Relaxed structures from a DFT study of these cases:
- rutile TiO2 with 1 In for Ti and 1 interstitial H in 8 formula units; lowest arrangement found, stress-free
- anatase TiO2 with 1 In for Ti and 1 interstitial H in 8 formula units; lowest arrangement found, stress-free

They can include metastable forms, forms that only their symmetry keeps from distorting, and reference structures, such as a clean host or a free molecule. Many lattices were held, and may come from another functional. Learned potentials proposed many of the starting structures, and made any amorphous part.

A crystal, started in the rutile structure (1 H, 1 In, 16 O and 7 Ti atoms), loosely relaxed in PBEsol with the lattice free:
25
Lattice="4.7239 4.6071 0.002 4.7002 -4.5833 0.0007 -4.7138 -0.0127 -5.9792" pbc="T T T"
O -1.516 -1.366 -5.923
O 1.539 1.278 -5.922
O -0.837 0.913 -4.46
Ti 2.453 2.175 -4.533
O 0.864 3.671 -4.467
In 2.335 -2.265 -4.428
O 0.771 -0.897 -4.449
O 3.861 0.955 -4.438
Ti -0.081 -0.093 -3.007
Ti 4.78 -0.023 -2.981
O 1.467 1.363 -3.006
O 3.205 3.237 -2.984
O 1.41 -3.292 -2.777
O 3.282 -1.27 -2.779
Ti 2.279 2.232 -1.631
O 3.843 -3.633 -1.483
Ti 2.456 -2.348 -1.487
O 0.856 -0.953 -1.486
O 5.564 -0.925 -1.43
O 3.799 1.008 -1.399
O 7.858 -1.094 -0.098
H 7.239 -0.31 -0.12
O 1.458 1.348 -0.113
Ti 0.219 -0.007 -0.039
Ti 4.612 0.043 -0.006

A crystal, started in the rutile structure (InTi7HO16), loosely relaxed in PBEsol with the lattice free:
{"group": "Cm", "cell": {"a": 9.161, "b": 11.985, "c": 6.495, "beta": 133.44}, "sites": [["H", "2a", 0.4777, 0, 0.5288], ["In", "2a", 0.2747, 0.5, 0.0361], ["O", "2a", 0.0652, 0.5, 0.337], ["O", "2a", 0.0866, 0, 0.3484], ["O", "2a", 0.4489, 0.5, 0.6851], ["O", "2a", 0.4589, 0, 0.6629], ["O", "4b", 0.0647, 0.2479, 0.3243], ["O", "4b", 0.2469, 0.1218, 0.1878], ["O", "4b", 0.2482, 0.36, 0.2064], ["O", "4b", 0.2707, 0.1217, 0.8212], ["O", "4b", 0.2712, 0.3615, 0.8162], ["O", "4b", 0.4537, 0.2482, 0.6935], ["Ti", "2a", 0.2362, 0, 0.972], ["Ti", "4b", 0.2355, 0.2478, 0.9903], ["Ti", "4b", 0.2439, 0.133, 0.4923], ["Ti", "4b", 0.2485, 0.3757, 0.5064]]}

A crystal, started in the rutile structure (InTi7HO16), loosely relaxed in PBEsol with the lattice free:
{"group": "Cm", "cell": {"a": 9.173, "b": 11.965, "c": 6.525, "beta": 133.59}, "sites": [["H", "2a", 0.265, 0.5, 0.453], ["In", "2a", 0.4993, 0.5, 0.0114], ["O", "2a", 0.1821, 0, 0.6702], ["O", "2a", 0.1844, 0.5, 0.6553], ["O", "2a", 0.2913, 0.5, 0.3283], ["O", "2a", 0.3148, 0, 0.3303], ["O", "4b", 0.0051, 0.1379, 0.8035], ["O", "4b", 0.0067, 0.3772, 0.8122], ["O", "4b", 0.1899, 0.254, 0.6821], ["O", "4b", 0.3014, 0.247, 0.3131], ["O", "4b", 0.481, 0.1225, 0.1741], ["O", "4b", 0.483, 0.3609, 0.1944], ["Ti", "2a", 0.472, 0, 0.9503], ["Ti", "4b", 0.0128, 0.1359, 0.5149], ["Ti", "4b", 0.0148, 0.2516, 0.0151], ["Ti", "4b", 0.4965, 0.1225, 0.4811]]}

A crystal, started in the rutile structure (1 H, 1 In, 16 O and 7 Ti atoms), loosely relaxed in PBEsol with the lattice free:
25
Lattice="4.7081 4.5696 -0.0098 4.7325 -4.5944 0.0087 -4.7197 0.0244 -5.9794" pbc="T T T"
O -1.556 -1.367 -5.976
Ti -0.158 -0.156 -5.978
O 3.194 -1.36 -5.944
Ti -4.603 0.002 -5.902
O -3.257 1.312 -5.921
O 3.763 0.948 -4.633
O 0.878 3.526 -4.628
Ti 2.433 -2.324 -4.484
O 0.826 -0.971 -4.453
Ti 2.284 2.103 -4.52
O -0.899 0.907 -4.444
Ti -0.001 -0.082 -3.082
O 1.514 -3.249 -2.968
O 3.093 -1.419 -2.975
In 4.677 -0.07 -2.965
O 1.482 1.306 -2.983
O 3.196 3.213 -2.953
O 3.939 -3.482 -1.501
H 4.543 -2.676 -1.466
Ti 2.133 -2.314 -1.504
O 0.784 -0.962 -1.5
Ti 2.437 2.305 -1.489
O 5.526 -1.176 -1.319
O 3.764 0.949 -1.31
O 6.172 1.261 -0.038

A crystal, started in the rutile structure (1 H, 1 In, 16 O and 7 Ti atoms), relaxed in PBEsol with the lattice free:
25
Lattice="4.7881 4.6607 0.0075 4.6542 -4.5273 -0.0069 -4.7216 -0.076 -5.9823" pbc="T T T"
O -1.554 -1.405 -5.971
Ti -4.595 -0.015 -5.952
H 2.163 0.404 -5.98
O 1.558 1.195 -5.97
O 0.865 -1.001 -4.664
O -0.938 0.976 -4.659
Ti 2.364 -2.129 -4.526
O 3.859 0.983 -4.466
O 0.932 3.657 -4.457
Ti 2.405 2.354 -4.368
O 1.435 -3.199 -3.003
O 3.174 -1.338 -3.009
In 0.003 -0.001 -2.99
Ti 4.829 0.213 -2.986
O 1.555 1.424 -2.986
O 3.224 3.233 -2.983
Ti 2.381 -2.226 -1.562
O 5.549 -0.865 -1.541
O 3.842 0.991 -1.534
Ti 2.313 2.375 -1.466
O 3.736 -3.556 -1.333
O 0.897 -1.033 -1.311
O 7.868 -1.187 -0.041
Ti 4.481 0.001 -0.032
O 1.497 1.371 -0.044

A crystal, started in the rutile structure (1 H, 1 In, 16 O and 7 Ti atoms), relaxed in r2SCAN+rVV10 with the lattice free:
25
Lattice="4.7685 4.6443 0.0064 4.6471 -4.5237 -0.0067 -4.7076 -0.0688 -6.0024" pbc="T T T"
O -1.547 -1.395 -5.991
Ti -4.593 -0.036 -5.976
H 2.143 0.423 -5.996
O 1.547 1.201 -5.99
O 0.864 -0.998 -4.675
O -0.932 0.975 -4.668
Ti 2.351 -2.138 -4.548
O 3.847 0.98 -4.481
O 0.923 3.645 -4.475
Ti 2.411 2.35 -4.383
O 1.436 -3.198 -3.012
O 3.173 -1.332 -3.022
In 0.006 0.003 -3.001
Ti 4.803 0.192 -2.997
O 1.552 1.419 -2.995
O 3.211 3.231 -2.991
Ti 2.385 -2.227 -1.574
O 5.534 -0.871 -1.542
O 3.83 0.986 -1.537
Ti 2.3 2.358 -1.474
O 3.732 -3.551 -1.344
O 0.895 -1.029 -1.324
O 7.86 -1.196 -0.036
Ti 4.474 0.002 -0.029
O 1.491 1.364 -0.042

A crystal, started in the rutile structure (1 H, 1 In, 16 O and 7 Ti atoms), relaxed in LDA with the lattice free:
25
Lattice="4.7352 4.5725 0.0058 4.6322 -4.4718 -0.0066 -4.6833 -0.0583 -5.938" pbc="T T T"
O -1.553 -1.354 -5.922
Ti -4.582 -0.031 -5.908
O 1.565 1.147 -5.933
O 0.846 -0.997 -4.63
O -0.909 1.003 -4.626
Ti 2.329 -2.122 -4.485
O 3.834 0.977 -4.432
Ti 2.397 2.312 -4.351
O 0.894 3.576 -4.423
O 1.449 -3.165 -2.987
O 3.154 -1.292 -2.987
In 0.003 0.007 -2.968
Ti 4.763 0.156 -2.967
O 1.554 1.383 -2.959
O 3.173 3.203 -2.96
Ti 2.367 -2.206 -1.554
O 5.491 -0.88 -1.525
O 3.82 0.994 -1.524
Ti 2.289 2.317 -1.457
O 3.738 -3.484 -1.324
O 0.879 -1.038 -1.302
O 7.795 -1.144 -0.037
Ti 4.464 0.006 -0.034
H 6.851 0.399 -0.003
O 1.496 1.334 -0.034
